Relaxed crystal structures

K2Cd(SeO4)2·2H2O (P-1), relaxed in r2SCAN+rVV10:
{"group": "P-1", "cell": {"a": 6.532, "b": 7.404, "c": 11.34, "alpha": 71.74, "beta": 74.64, "gamma": 70.71}, "sites": [["K", "2i", 0.2049, 0.2492, 0.0967], ["K", "2i", 0.2646, 0.7284, 0.4231], ["Cd", "2i", 0.2479, 0.033, 0.7507], ["H", "2i", 0.1738, 0.4327, 0.7114], ["H", "2i", 0.2965, 0.6316, 0.8418], ["H", "2i", 0.337, 0.6912, 0.6962], ["H", "2i", 0.3673, 0.341, 0.7909], ["Se", "2i", 0.2598, 0.7662, 0.0754], ["Se", "2i", 0.2653, 0.2343, 0.4154], ["O", "2i", 0.0512, 0.4088, 0.3694], ["O", "2i", 0.1261, 0.8742, 0.1925], ["O", "2i", 0.1132, 0.6504, 0.046], ["O", "2i", 0.1827, 0.0893, 0.5521], ["O", "2i", 0.2262, 0.7207, 0.7712], ["O", "2i", 0.309, 0.3265, 0.7235], ["O", "2i", 0.3206, 0.9427, 0.9506], ["O", "2i", 0.3758, 0.0943, 0.313], ["O", "2i", 0.4494, 0.3318, 0.4274], ["O", "2i", 0.4947, 0.6158, 0.1145]]}

K2MgMo2O8·2H2O (P-1), relaxed in r2SCAN+rVV10:
{"group": "P-1", "cell": {"a": 6.36, "b": 7.529, "c": 11.568, "alpha": 71.45, "beta": 75.3, "gamma": 70.12}, "sites": [["K", "2i", 0.2061, 0.2461, 0.1003], ["K", "2i", 0.2725, 0.7402, 0.4036], ["Mg", "2i", 0.2551, 0.0107, 0.7524], ["H", "2i", 0.1745, 0.3991, 0.6912], ["H", "2i", 0.3101, 0.6171, 0.8265], ["H", "2i", 0.2869, 0.7067, 0.6907], ["H", "2i", 0.3295, 0.3152, 0.794], ["Mo", "2i", 0.2501, 0.7658, 0.075], ["Mo", "2i", 0.271, 0.2354, 0.4231], ["O", "2i", 0.0205, 0.4116, 0.3806], ["O", "2i", 0.0927, 0.896, 0.1887], ["O", "2i", 0.0955, 0.6296, 0.0557], ["O", "2i", 0.1993, 0.0817, 0.571], ["O", "2i", 0.2222, 0.7332, 0.7718], ["O", "2i", 0.2927, 0.2837, 0.7272], ["O", "2i", 0.3139, 0.9339, 0.9321], ["O", "2i", 0.3953, 0.094, 0.3122], ["O", "2i", 0.4627, 0.3525, 0.4284], ["O", "2i", 0.5119, 0.613, 0.1213]]}

K2ZnMo2O8·2H2O (P-1), relaxed in r2SCAN+rVV10:
{"group": "P-1", "cell": {"a": 6.346, "b": 7.437, "c": 5.865, "alpha": 81.52, "beta": 105.3, "gamma": 70.24}, "sites": [["Zn", "1a", 0, 0, 0], ["K", "2i", 0.3277, 0.2641, 0.7259], ["Mo", "2i", 0.3013, 0.766, 0.6365], ["O", "2i", 0.5886, 0.5788, 0.7315], ["O", "2i", 0.2803, 0.9096, 0.8542], ["O", "2i", 0.0925, 0.6588, 0.6165], ["O", "2i", 0.2461, 0.919, 0.345], ["O", "2i", 0.9899, 0.7163, 0.0362], ["H", "2i", 0.1459, 0.6086, 0.1354], ["H", "2i", 0.9703, 0.6975, 0.8715]]}

Tl4V2O6(OH)2·H2O (C2), relaxed in r2SCAN+rVV10:
{"group": "C2", "cell": {"a": 10.209, "b": 6.057, "c": 9.912, "beta": 110.78}, "sites": [["Tl", "4c", 0.1279, -0.0271, 0.4089], ["Tl", "4c", 0.3975, 0, 0.2484], ["V", "4c", 0.2045, 0.5101, 0.1886], ["O", "4c", 0.1735, 0.3851, 0.0115], ["O", "4c", 0.1467, 0.3285, 0.2828], ["O", "4c", 0.1129, 0.7446, 0.1818], ["O", "4c", 0.3756, 0.5691, 0.2756], ["O", "2a", 0, 0.0612, 0], ["H", "4c", 0.1123, 0.2515, -0.0009], ["H", "4c", 0.0421, 0.9565, 0.0805]]}

Tl4(HAsO4)2·H2O (C2), relaxed in r2SCAN+rVV10:
{"group": "C2", "cell": {"a": 10.312, "b": 5.977, "c": 10.045, "beta": 110.96}, "sites": [["Tl", "4c", 0.1236, -0.0271, 0.4037], ["Tl", "4c", 0.4002, 0.0028, 0.2517], ["As", "4c", 0.2039, 0.515, 0.1918], ["O", "4c", 0.1712, 0.4007, 0.0208], ["O", "4c", 0.144, 0.3245, 0.2788], ["O", "4c", 0.114, 0.7524, 0.1832], ["O", "4c", 0.3742, 0.5696, 0.2597], ["O", "2a", 0, 0.0717, 0], ["H", "4c", 0.1097, 0.2649, 0.009], ["H", "4c", 0.0422, 0.9657, 0.0794]]}

Tl3MoO4(HSeO3)·2H2O (P1), relaxed in r2SCAN+rVV10:
{"group": "P1", "cell": {"a": 6.534, "b": 8.049, "c": 6.351, "alpha": 83.26, "beta": 107.61, "gamma": 69.82}, "sites": [["Tl", "1a", 0.945, 0.01, 0.91], ["Tl", "1a", 0.3137, 0.2819, 0.691], ["Tl", "1a", 0.7446, 0.751, 0.2479], ["Mo", "1a", 0.3321, 0.7931, 0.5886], ["O", "1a", 0.6107, 0.6383, 0.5987], ["O", "1a", 0.3666, 0.9049, 0.811], ["O", "1a", 0.1577, 0.6703, 0.6133], ["O", "1a", 0.192, 0.9585, 0.3257], ["Se", "1a", 0.7867, 0.2451, 0.3416], ["O", "1a", 0.5278, 0.3944, 0.3845], ["O", "1a", 0.6482, 0.2082, 0.0988], ["O", "1a", 0.8942, 0.3983, 0.2801], ["H", "1a", 0.5721, 0.4811, 0.4707], ["O", "1a", 1.1133, 0.6365, 0.0516], ["H", "1a", 0.2613, 0.5401, 0.158], ["H", "1a", 0.1156, 0.6289, 0.9002], ["O", "1a", -0.0126, 0.3395, 0.8866], ["H", "1a", 0.8521, 0.452, 0.7892], ["H", "1a", 0.9963, 0.3526, 0.0404]]}

Tl4V2O7·2H2O (P-1), relaxed in r2SCAN+rVV10:
{"group": "P-1", "cell": {"a": 7.644, "b": 6.234, "c": 9.533, "alpha": 100.01, "beta": 71.77, "gamma": 137.24}, "sites": [["O", "1a", 0, 0, 0], ["V", "2i", 0.01, 0.1042, 0.1868], ["O", "2i", 0.326, 0.3894, 0.1991], ["O", "2i", 0.8605, 0.2211, 0.2547], ["O", "2i", 0.8351, 0.7721, 0.293], ["Tl", "2i", 0.6455, 0.3144, 0.1194], ["Tl", "2i", 0.5809, 0.3271, 0.5618], ["O", "2i", 0.7941, 0.1689, 0.675], ["H", "2i", 0.9002, 0.3862, 0.7064], ["H", "2i", 0.913, 0.1507, 0.6721]]}

Tl3(HSeO3)(SeO4)·2H2O (P1), relaxed in r2SCAN+rVV10:
{"group": "P1", "cell": {"a": 5.739, "b": 7.609, "c": 6.835, "alpha": 87.93, "beta": 111.48, "gamma": 80.42}, "sites": [["Tl", "1a", 0.945, 0.01, 0.91], ["Tl", "1a", 0.2675, 0.294, 0.6788], ["Tl", "1a", 0.7361, 0.7366, 0.2151], ["Se", "1a", 0.3291, 0.8057, 0.5556], ["O", "1a", 0.597, 0.6374, 0.5495], ["O", "1a", 0.4916, 0.8997, 0.7647], ["O", "1a", 0.1758, 0.6707, 0.6397], ["O", "1a", -0.1562, 1.0755, 0.5098], ["Se", "1a", 0.6695, 0.2269, 0.3078], ["O", "1a", 0.4349, 0.3519, 0.3569], ["O", "1a", 0.5511, 0.1247, 0.0964], ["O", "1a", 0.8539, 0.3614, 0.2732], ["H", "1a", 0.5256, 0.5371, 0.4737], ["O", "1a", 0.2657, 0.6514, 0.06], ["H", "1a", 0.277, 0.5312, 0.122], ["H", "1a", 0.2301, 0.6458, 0.9079], ["O", "1a", 0.8926, 0.381, 0.8853], ["H", "1a", 0.7891, 0.49, 0.795], ["H", "1a", 0.878, 0.3855, 0.0238]]}

Tl3MoO4(HSeO3)·2H2O (P1), relaxed in r2SCAN+rVV10:
{"group": "P1", "cell": {"a": 6.216, "b": 7.519, "c": 6.838, "alpha": 84.72, "beta": 117.94, "gamma": 80.51}, "sites": [["Tl", "1a", 0.945, 0.01, 0.91], ["Tl", "1a", 0.2775, 0.2562, 0.6829], ["Tl", "1a", 0.7056, 0.6957, 0.174], ["Se", "1a", 0.3354, 0.7809, 0.5065], ["O", "1a", 0.5971, 0.6188, 0.5126], ["O", "1a", 0.5058, 0.8831, 0.7116], ["O", "1a", 0.2374, 0.6273, 0.6174], ["O", "1a", -0.0857, 1.0239, 0.5102], ["Mo", "1a", 0.6268, 0.1696, 0.2995], ["O", "1a", 0.4915, 0.2999, 0.4359], ["O", "1a", 0.4322, 0.0323, 0.1359], ["O", "1a", 0.6837, 0.3191, 0.1228], ["H", "1a", 0.5371, 0.5046, 0.4709], ["O", "1a", 0.2224, 0.6808, -0.0141], ["H", "1a", 0.1514, 0.5789, 0.0108], ["H", "1a", 0.2168, 0.6701, 0.8394], ["O", "1a", 0.9622, 0.4194, 0.9377], ["H", "1a", 0.829, 0.4953, 0.7932], ["H", "1a", 0.8743, 0.3793, 0.015]]}

Tl3MoH5TeO9 (P1), relaxed in r2SCAN+rVV10:
{"group": "P1", "cell": {"a": 6.104, "b": 7.643, "c": 6.898, "alpha": 83.8, "beta": 116.27, "gamma": 78.24}, "sites": [["Tl", "1a", 0.945, 0.01, 0.91], ["Tl", "1a", 0.282, 0.2778, 0.7111], ["Tl", "1a", 0.7191, 0.6834, 0.1886], ["Te", "1a", 0.3365, 0.7942, 0.5272], ["O", "1a", 0.6315, 0.607, 0.5462], ["O", "1a", 0.538, 0.8833, 0.7602], ["O", "1a", 0.2508, 0.6202, 0.6666], ["O", "1a", 0.9512, 0.013, 0.5234], ["Mo", "1a", 0.6458, 0.1581, 0.3209], ["O", "1a", 0.5198, 0.2924, 0.4621], ["O", "1a", 0.4561, 0.017, 0.1912], ["O", "1a", 0.6786, 0.2992, 0.1201], ["H", "1a", 0.5754, 0.4967, 0.5061], ["O", "1a", 0.2421, 0.6727, 1.0247], ["H", "1a", 0.176, 0.5727, 0.0565], ["H", "1a", 0.2366, 0.6584, 0.8782], ["O", "1a", 0.9881, 0.4151, 0.9712], ["H", "1a", 0.8582, 0.4921, 0.8246], ["H", "1a", 0.8913, 0.3674, 0.035]]}

Tl3MoO4(HTeO3)·2H2O (P-1), relaxed in r2SCAN+rVV10:
{"group": "P-1", "cell": {"a": 5.95, "b": 15.191, "c": 6.99, "alpha": 90.27, "beta": 114.97, "gamma": 78.89}, "sites": [["Tl", "1a", 0, 0, 0], ["Tl", "1c", 0, 0.5, 0], ["Tl", "2i", 0.2964, 0.1542, 0.7408], ["Tl", "2i", 0.7559, 0.3286, 0.2935], ["Te", "2i", 0.2944, 0.4313, 0.5277], ["O", "2i", 0.5661, 0.3214, 0.6297], ["O", "2i", 0.485, 0.5052, 0.708], ["O", "2i", 0.105, 0.4103, 0.6714], ["O", "2i", -0.0749, 0.0695, 0.6149], ["Mo", "2i", 0.6509, 0.0963, 0.3732], ["O", "2i", 0.4351, 0.1839, 0.416], ["O", "2i", 0.5044, 0.0041, 0.2752], ["O", "2i", 0.7325, 0.14, 0.1816], ["H", "2i", 0.5049, 0.2702, 0.5432], ["O", "2i", 0.2882, 0.3255, 0.0574], ["H", "2i", 0.1946, 0.279, 0.0596], ["H", "2i", 0.2299, 0.3468, 0.9069], ["O", "2i", -0.0458, 0.2167, -0.0216], ["H", "2i", 0.8089, 0.2535, 0.8604], ["H", "2i", 0.8846, 0.1886, 0.0617]]}

Tl3MoO4(HTeO3)·2H2O (P1), relaxed in r2SCAN+rVV10:
{"group": "P1", "cell": {"a": 5.613, "b": 7.811, "c": 6.914, "alpha": 84.27, "beta": 108.68, "gamma": 81.83}, "sites": [["Tl", "1a", 0.945, 0.01, 0.91], ["Tl", "1a", 0.308, 0.2977, 0.7312], ["Tl", "1a", 0.6545, 0.7458, 0.1877], ["Mo", "1a", 0.2875, 0.8253, 0.5403], ["O", "1a", 0.4955, 0.6447, 0.5041], ["O", "1a", 0.4573, 0.9378, 0.7336], ["O", "1a", 0.0457, 0.7454, 0.6131], ["O", "1a", 0.144, 0.9748, 0.3079], ["Te", "1a", 0.7336, 0.2315, 0.3122], ["O", "1a", 0.4134, 0.355, 0.3297], ["O", "1a", 0.5792, 0.1348, 0.0822], ["O", "1a", 0.8236, 0.4215, 0.1907], ["H", "1a", 0.4454, 0.4611, 0.3948], ["O", "1a", 0.152, 0.6519, 0.0259], ["H", "1a", 0.1695, 0.5339, 0.0959], ["H", "1a", 0.101, 0.6497, 0.8769], ["O", "1a", 0.8126, 0.3906, 0.8077], ["H", "1a", 0.7244, 0.4997, 0.7123], ["H", "1a", 0.8168, 0.4105, -0.0513]]}
